Relaxed crystal structures

EuAl2Se4 (Cccm), relaxed in r2SCAN+rVV10:
{"group": "Cccm", "cell": {"a": 6.209, "b": 10.788, "c": 10.829}, "sites": [["Eu", "4a", 0, 0, 0.25], ["Al", "8l", 0.0011, 0.2595, 0], ["Se", "8k", 0.25, 0.25, 0.169], ["Se", "8l", 0.236, 0.9188, 0]]}

Ni2MnSe4 (C2/m), relaxed in r2SCAN+rVV10:
{"group": "I2/m", "cell": {"a": 6.229, "b": 3.611, "c": 11.112, "beta": 91.03}, "sites": [["Mn", "2a", 0, 0, 0], ["Ni", "4i", 0.9818, 0, 0.2587], ["Se", "4i", 0.335, 0, 0.3633], ["Se", "4i", 0.3342, 0, 0.873]]}

MgNi2Se4 (C2/m), relaxed in r2SCAN+rVV10:
{"group": "I2/m", "cell": {"a": 6.208, "b": 3.611, "c": 12.002, "beta": 91.14}, "sites": [["Mg", "2a", 0, 0, 0], ["Ni", "4i", 0.9902, 0, 0.255], ["Se", "4i", 0.3331, 0, 0.3587], ["Se", "4i", 0.334, 0, 0.8597]]}

CuFe2Se4 (Pban), relaxed in r2SCAN+rVV10:
{"group": "Pban", "origin": 1, "cell": {"a": 5.5, "b": 10.495, "c": 5.48}, "sites": [["Cu", "2a", 0, 0, 0], ["Fe", "4i", 0, 0.2558, 0], ["Se", "8m", 0.2396, 0.1326, 0.2614]]}

Fe2GeSe4 (Pma2), relaxed in r2SCAN+rVV10:
{"group": "Pma2", "cell": {"a": 7.465, "b": 3.758, "c": 11.394}, "sites": [["Fe", "2a", 0, 0, 0], ["Fe", "2c", 0.25, 0.4732, 0.0018], ["Ge", "2a", 0, 0, 0.5024], ["Se", "2b", 0, 0.5, 0.3715], ["Se", "2b", 0, 0.5, 0.868], ["Se", "2c", 0.25, 0.0028, 0.6341], ["Se", "2c", 0.25, 0.9544, 0.1366]]}

Ni2GeSe4 (P-4m2), relaxed in r2SCAN+rVV10:
{"group": "P-4m2", "cell": {"a": 3.666, "c": 11.096}, "sites": [["Ni", "1a", 0, 0, 0], ["Ni", "1b", 0.5, 0.5, 0], ["Ge", "1d", 0, 0, 0.5], ["Se", "2g", 0, 0.5, 0.1319], ["Se", "2g", 0, 0.5, 0.6368]]}

Ni2VSe4 (C2/m), relaxed in r2SCAN+rVV10:
{"group": "I2/m", "cell": {"a": 6.29, "b": 3.571, "c": 11.009, "beta": 91.18}, "sites": [["V", "2a", 0, 0, 0], ["Ni", "4i", 0.9788, 0, 0.2589], ["Se", "4i", 0.3304, 0, 0.3675], ["Se", "4i", 0.3311, 0, 0.876]]}

NiMn2Se4 (C2/m), relaxed in r2SCAN+rVV10:
{"group": "I2/m", "cell": {"a": 6.331, "b": 3.648, "c": 11.337, "beta": 91.82}, "sites": [["Ni", "2a", 0, 0, 0], ["Mn", "4i", 0.982, 0, 0.2601], ["Se", "4i", 0.3436, 0, 0.3712], ["Se", "4i", 0.3343, 0, 0.8867]]}

NaNi2Se4 (C2/m), relaxed in r2SCAN+rVV10:
{"group": "I2/m", "cell": {"a": 6.082, "b": 3.541, "c": 13.66, "beta": 90.73}, "sites": [["Na", "2a", 0, 0, 0], ["Ni", "4i", 0.9961, 0, 0.2503], ["Se", "4i", 0.3354, 0, 0.3437], ["Se", "4i", 0.3385, 0, 0.8432]]}

NiMn2Se4 (C2/m), relaxed in r2SCAN+rVV10:
{"group": "C2/m", "cell": {"a": 11.999, "b": 3.613, "c": 6.308, "beta": 99.95}, "sites": [["Ni", "2a", 0, 0, 0], ["Mn", "4i", 0.2503, 0, 0.7424], ["Se", "4i", 0.1233, 0, 0.3689], ["Se", "4i", 0.6247, 0, 0.888]]}
